Relaxed structures: P63/mmc AlTi4N3(0001) on P-3m1 Ge2Sb2Te5(0001)

13 cells of AlTi4N3(0001) on 7 of Ge2Sb2Te5(0001), with [52-70] along [5-4-10]; the film is strained by +4.5% and +4.5% in the plane and −2.6% along its normal. The learned potential PET-MAD placed the film on the substrate, for up to three pairs of terminations. DFT then relaxed up to 6 Å on each side of the interface, with the rest of the substrate held and the rest of the film rigid, and the same atoms of each slab alone.

The strained slab of P63/mmc AlTi4N3(0001) alone (13 Al, 39 N and 52 Ti atoms), relaxed in r2SCAN+rVV10:
104
Lattice="-2.1216 11.0243 0 -8.4865 -7.3495 0 0 0 22.4" pbc="T T F"
Ti -8.494 -4.981 6.64
Ti -3.598 -2.72 6.64
Ti -6.699 -2.437 6.64
Ti -1.803 -0.176 6.64
Ti -4.904 0.107 6.64
Ti -8.005 0.39 6.64
Ti -3.108 2.651 6.64
Ti -6.209 2.934 6.64
Ti -9.31 3.216 6.64
Ti -1.313 5.195 6.64
Ti -4.414 5.478 6.64
Ti -7.515 5.761 6.64
Ti -2.619 8.022 6.64
N -7.025 -6.016 7.678
N -5.23 -3.472 7.678
N -8.33 -3.189 7.678
N -3.434 -0.928 7.678
N -6.535 -0.645 7.678
N -9.636 -0.363 7.678
N -1.639 1.616 7.678
N -4.74 1.899 7.678
N -7.841 2.182 7.678
N -2.945 4.443 7.678
N -6.046 4.726 7.678
N -4.25 7.27 7.678
N -2.455 9.814 7.678
Ti -6.862 -4.226 8.883
Ti -5.066 -1.682 8.883
Ti -8.167 -1.399 8.883
Ti -0.171 0.579 8.883
Ti -3.271 0.862 8.883
Ti -6.372 1.145 8.883
Ti -9.473 1.427 8.883
Ti -1.476 3.406 8.883
Ti -4.577 3.689 8.883
Ti -7.678 3.971 8.883
Ti -2.782 6.233 8.883
Ti -5.882 6.516 8.883
Ti -4.087 9.059 8.883
N -8.493 -4.979 10.108
N -3.597 -2.717 10.108
N -6.697 -2.435 10.108
N -1.801 -0.173 10.108
N -4.902 0.11 10.108
N -8.003 0.392 10.108
N -3.107 2.654 10.108
N -6.208 2.936 10.108
N -9.309 3.219 10.108
N -1.312 5.198 10.108
N -4.413 5.48 10.108
N -7.513 5.763 10.108
N -2.617 8.024 10.108
Ti -7.023 -6.014 11.296
Ti -5.228 -3.47 11.296
Ti -8.329 -3.188 11.296
Ti -3.433 -0.926 11.296
Ti -6.533 -0.644 11.296
Ti -9.634 -0.361 11.296
Ti -1.637 1.618 11.296
Ti -4.738 1.901 11.296
Ti -7.839 2.183 11.296
Ti -2.943 4.445 11.296
Ti -6.044 4.727 11.296
Ti -4.248 7.271 11.296
Ti -2.453 9.815 11.296
N -6.859 -4.223 12.47
N -5.064 -1.678 12.47
N -8.164 -1.396 12.47
N -0.168 0.583 12.47
N -3.268 0.866 12.47
N -6.369 1.148 12.47
N -9.47 1.431 12.47
N -1.473 3.41 12.47
N -4.574 3.692 12.47
N -7.675 3.975 12.47
N -2.779 6.237 12.47
N -5.88 6.519 12.47
N -4.084 9.063 12.47
Ti -8.492 -4.977 13.568
Ti -3.595 -2.716 13.568
Ti -6.696 -2.433 13.568
Ti -1.8 -0.172 13.568
Ti -4.901 0.111 13.568
Ti -8.002 0.394 13.568
Ti -3.106 2.655 13.568
Ti -6.207 2.938 13.568
Ti -9.307 3.22 13.568
Ti -1.311 5.199 13.568
Ti -4.411 5.482 13.568
Ti -7.512 5.765 13.568
Ti -2.616 8.026 13.568
Al -7.016 -6.012 15.746
Al -5.221 -3.468 15.746
Al -8.322 -3.186 15.746
Al -3.426 -0.924 15.746
Al -6.527 -0.641 15.746
Al -9.628 -0.359 15.746
Al -1.631 1.62 15.746
Al -4.732 1.903 15.746
Al -7.832 2.185 15.746
Al -2.936 4.447 15.746
Al -6.037 4.729 15.746
Al -4.242 7.273 15.746
Al -2.447 9.818 15.746

The interface (13 Al, 28 Ge, 39 N, 28 Sb, 70 Te and 52 Ti atoms), relaxed in r2SCAN+rVV10:
230
Lattice="-2.1216 11.0243 0 -8.4865 -7.3495 0 0 0 57.6" pbc="T T F"
Te -8.483 -2.448 7.186
Te -4.24 -2.448 7.186
Te -6.362 1.227 7.186
Te -2.118 1.227 7.186
Te -8.483 4.902 7.186
Te -4.24 4.902 7.186
Te -2.118 8.577 7.186
Sb -8.481 -7.346 8.892
Sb -6.359 -3.671 8.892
Sb -8.481 0.004 8.892
Sb -4.238 0.004 8.892
Sb -6.359 3.679 8.892
Sb -2.116 3.679 8.892
Sb -4.238 7.353 8.892
Te -8.485 -4.897 10.908
Te -6.363 -1.223 10.908
Te -2.12 -1.223 10.908
Te -8.485 2.452 10.908
Te -4.241 2.452 10.908
Te -6.363 6.127 10.908
Te -2.12 6.127 10.908
Ge -8.486 -2.45 12.567
Ge -4.243 -2.45 12.567
Ge -6.365 1.225 12.567
Ge -2.122 1.225 12.567
Ge -8.486 4.9 12.567
Ge -4.243 4.9 12.567
Ge -2.122 8.575 12.567
Te -6.365 -3.675 14.286
Te -8.486 0 14.286
Te -4.243 0 14.286
Te 0 0 14.286
Te -6.365 3.675 14.286
Te -2.122 3.675 14.286
Te -4.243 7.349 14.286
Ge -8.486 -4.9 16.005
Ge -6.365 -1.225 16.005
Ge -2.122 -1.225 16.005
Ge -8.486 2.45 16.005
Ge -4.243 2.45 16.005
Ge -6.365 6.125 16.005
Ge -2.122 6.125 16.005
Te -8.486 -2.45 17.664
Te -4.243 -2.45 17.664
Te -6.365 1.225 17.664
Te -2.122 1.225 17.664
Te -8.486 4.9 17.664
Te -4.243 4.9 17.664
Te -2.122 8.575 17.664
Sb -6.365 -3.675 19.694
Sb -8.486 0 19.694
Sb -4.243 0 19.694
Sb 0 0 19.694
Sb -6.365 3.675 19.694
Sb -2.122 3.675 19.694
Sb -4.243 7.349 19.694
Te -8.486 -4.9 21.396
Te -6.365 -1.225 21.396
Te -2.122 -1.225 21.396
Te -8.486 2.45 21.396
Te -4.243 2.45 21.396
Te -6.365 6.125 21.396
Te -2.122 6.125 21.396
Te -8.486 -2.45 24.506
Te -4.243 -2.45 24.506
Te -6.365 1.225 24.506
Te -2.122 1.225 24.506
Te -8.486 4.9 24.506
Te -4.243 4.9 24.506
Te -2.122 8.575 24.506
Sb -6.365 -3.675 26.209
Sb -8.486 0 26.209
Sb -4.243 0 26.209
Sb 0 0 26.209
Sb -6.365 3.675 26.209
Sb -2.122 3.675 26.209
Sb -4.243 7.349 26.209
Te -8.486 -4.9 28.239
Te -6.365 -1.225 28.239
Te -2.122 -1.225 28.239
Te -8.486 2.45 28.239
Te -4.243 2.45 28.239
Te -6.365 6.125 28.239
Te -2.122 6.125 28.239
Ge -8.486 -2.45 29.898
Ge -4.243 -2.45 29.898
Ge -6.365 1.225 29.898
Ge -2.122 1.225 29.898
Ge -8.486 4.9 29.898
Ge -4.243 4.9 29.898
Ge -2.122 8.575 29.898
Te -6.365 -3.675 31.617
Te -8.486 0 31.617
Te -4.243 0 31.617
Te 0 0 31.617
Te -6.365 3.675 31.617
Te -2.122 3.675 31.617
Te -4.243 7.349 31.617
Ge -8.486 -4.9 33.335
Ge -6.365 -1.225 33.335
Ge -2.122 -1.225 33.335
Ge -8.486 2.45 33.335
Ge -4.243 2.45 33.335
Ge -6.365 6.125 33.335
Ge -2.122 6.125 33.335
Te -4.151 -2.462 34.846
Te -8.537 -2.445 34.957
Te -2.062 1.222 34.988
Te -6.328 1.262 35.029
Te -8.493 4.894 35.047
Te -4.249 4.918 35.041
Te -2.187 8.58 35.025
Sb -4.418 -0.302 36.782
Sb -4.314 7.314 36.862
Sb -8.339 -0.138 37.02
Sb -2.132 3.556 37.045
Sb -0.083 -0.013 37.051
Sb -6.429 3.901 37.082
Sb -6.457 -2.287 37.326
Te -2.113 6.083 38.659
Te -8.473 -4.852 38.789
Te -4.314 2.434 38.805
Te -2.007 -1.275 39.129
Te -8.495 2.466 39.185
Te -6.48 6.168 39.16
Te -5.858 -1.3 39.999
Al -5.573 0.906 41.446
Al -0.723 2.599 41.376
Al -3.767 3.059 41.38
Al -6.987 3.333 41.434
Al -9.972 3.544 41.433
Al -2.056 5.616 41.377
Al -5.131 5.739 41.427
Al -3.262 8.417 41.429
Al -6.079 -4.959 41.455
Al -4.021 -2.604 41.457
Al -7.774 -2.273 41.47
Al -2.472 0.112 41.454
Al -8.725 0.788 41.466
Ti -7.571 -3.907 43.546
Ti -5.778 -1.339 43.529
Ti -8.895 -1.041 43.545
Ti -0.866 0.917 43.528
Ti -3.947 1.213 43.531
Ti -2.163 3.764 43.489
Ti -5.275 4.011 43.517
Ti -3.495 6.577 43.507
Ti -2.663 -1.626 43.578
Ti -7.093 1.496 43.565
Ti -10.185 1.778 43.557
Ti -8.381 4.305 43.566
Ti -6.59 6.837 43.586
N -4.149 -0.588 44.645
N -7.241 -0.309 44.649
N -2.335 1.965 44.647
N -3.648 4.782 44.641
N -7.736 -5.685 44.667
N -5.942 -3.124 44.651
N -9.039 -2.847 44.658
N -1.036 -0.869 44.671
N -5.437 2.237 44.662
N -8.551 2.527 44.679
N -6.747 5.052 44.671
N -1.871 7.33 44.664
N -4.956 7.602 44.668
Ti -4.314 -2.374 45.843
Ti -7.404 -2.093 45.829
Ti -2.508 0.167 45.839
Ti -5.605 0.444 45.83
Ti -8.714 0.733 45.846
Ti -0.721 2.71 45.832
Ti -3.808 2.994 45.83
Ti -10.022 3.558 45.85
Ti -2.025 5.537 45.829
Ti -5.117 5.815 45.838
Ti -3.329 8.352 45.844
Ti -6.108 -4.922 45.851
Ti -6.909 3.279 45.85
N -7.569 -3.888 47.038
N -2.673 -1.627 47.038
N -5.774 -1.345 47.038
N -8.875 -1.062 47.038
N -0.878 0.917 47.038
N -3.979 1.2 47.038
N -7.08 1.482 47.038
N -10.181 1.765 47.038
N -2.184 3.744 47.038
N -5.285 4.026 47.038
N -8.386 4.309 47.038
N -3.489 6.57 47.038
N -6.59 6.853 47.038
Ti -7.736 -5.679 48.256
Ti -5.94 -3.135 48.256
Ti -9.041 -2.852 48.256
Ti -1.044 -0.873 48.256
Ti -4.145 -0.591 48.256
Ti -7.246 -0.308 48.256
Ti -2.35 1.954 48.256
Ti -5.451 2.236 48.256
Ti -8.552 2.519 48.256
Ti -3.656 4.78 48.256
Ti -6.756 5.063 48.256
Ti -1.86 7.324 48.256
Ti -4.961 7.607 48.256
N -6.103 -4.926 49.432
N -4.308 -2.382 49.432
N -7.409 -2.1 49.432
N -2.513 0.162 49.432
N -5.613 0.445 49.432
N -8.714 0.727 49.432
N -0.717 2.706 49.432
N -3.818 2.989 49.432
N -6.919 3.271 49.432
N -10.02 3.554 49.432
N -2.023 5.533 49.432
N -5.124 5.815 49.432
N -3.329 8.359 49.432
Ti -7.566 -3.892 50.485
Ti -2.67 -1.63 50.485
Ti -5.771 -1.348 50.485
Ti -8.871 -1.065 50.485
Ti -0.875 0.914 50.485
Ti -3.975 1.196 50.485
Ti -7.076 1.479 50.485
Ti -10.177 1.762 50.485
Ti -2.18 3.74 50.485
Ti -5.281 4.023 50.485
Ti -8.382 4.306 50.485
Ti -3.486 6.567 50.485
Ti -6.587 6.85 50.485

The strained slab of P63/mmc AlTi4N3(0001) alone (13 Al, 39 N and 52 Ti atoms), relaxed in r2SCAN+rVV10:
104
Lattice="-2.1216 11.0243 0 -8.4865 -7.3495 0 0 0 22.4" pbc="T T F"
Al -6.078 -4.922 6.657
Al -4.283 -2.377 6.657
Al -7.382 -2.095 6.658
Al -2.487 0.167 6.657
Al -5.587 0.448 6.657
Al -8.689 0.732 6.657
Al -0.692 2.711 6.657
Al -3.793 2.993 6.657
Al -6.892 3.277 6.657
Al -9.994 3.558 6.658
Al -1.998 5.537 6.658
Al -5.097 5.82 6.658
Al -3.302 8.363 6.657
Ti -7.545 -3.884 8.819
Ti -2.649 -1.623 8.819
Ti -5.75 -1.34 8.82
Ti -8.85 -1.057 8.819
Ti -0.853 0.921 8.819
Ti -3.954 1.204 8.819
Ti -7.055 1.487 8.819
Ti -10.156 1.769 8.82
Ti -2.159 3.748 8.819
Ti -5.26 4.031 8.82
Ti -8.361 4.314 8.819
Ti -3.464 6.575 8.82
Ti -6.565 6.858 8.819
N -7.711 -5.675 9.926
N -5.915 -3.131 9.926
N -9.016 -2.848 9.926
N -1.019 -0.869 9.926
N -4.12 -0.587 9.926
N -7.221 -0.304 9.927
N -2.325 1.957 9.926
N -5.426 2.24 9.926
N -8.527 2.523 9.926
N -3.631 4.784 9.926
N -6.731 5.067 9.926
N -1.835 7.328 9.926
N -4.936 7.611 9.926
Ti -6.078 -4.918 11.116
Ti -4.282 -2.374 11.116
Ti -7.383 -2.091 11.117
Ti -2.487 0.17 11.116
Ti -5.588 0.453 11.116
Ti -8.689 0.736 11.116
Ti -0.692 2.714 11.116
Ti -3.793 2.997 11.117
Ti -6.894 3.28 11.116
Ti -9.995 3.562 11.117
Ti -1.998 5.541 11.116
Ti -5.098 5.824 11.116
Ti -3.303 8.368 11.117
N -7.547 -3.884 12.3
N -2.651 -1.622 12.3
N -5.752 -1.34 12.3
N -8.853 -1.057 12.3
N -0.856 0.922 12.3
N -3.957 1.204 12.3
N -7.058 1.487 12.3
N -10.159 1.77 12.3
N -2.162 3.748 12.3
N -5.262 4.031 12.3
N -8.363 4.314 12.3
N -3.467 6.575 12.3
N -6.568 6.858 12.3
Ti -7.714 -5.674 13.518
Ti -5.918 -3.13 13.518
Ti -9.019 -2.847 13.518
Ti -1.022 -0.869 13.518
Ti -4.123 -0.586 13.518
Ti -7.224 -0.303 13.518
Ti -2.328 1.958 13.518
Ti -5.429 2.241 13.518
Ti -8.53 2.524 13.518
Ti -3.634 4.785 13.518
Ti -6.734 5.068 13.518
Ti -1.838 7.329 13.518
Ti -4.939 7.612 13.518
N -6.081 -4.921 14.694
N -4.286 -2.377 14.694
N -7.387 -2.095 14.694
N -2.491 0.167 14.694
N -5.591 0.449 14.694
N -8.692 0.732 14.694
N -0.695 2.711 14.694
N -3.796 2.993 14.694
N -6.897 3.276 14.694
N -9.998 3.559 14.694
N -2.001 5.537 14.694
N -5.102 5.82 14.694
N -3.307 8.364 14.694
Ti -7.544 -3.887 15.747
Ti -2.648 -1.626 15.747
Ti -5.748 -1.343 15.747
Ti -8.849 -1.06 15.747
Ti -0.853 0.918 15.747
Ti -3.953 1.201 15.747
Ti -7.054 1.484 15.747
Ti -10.155 1.767 15.747
Ti -2.158 3.745 15.747
Ti -5.259 4.028 15.747
Ti -8.36 4.311 15.747
Ti -3.464 6.572 15.747
Ti -6.564 6.855 15.747
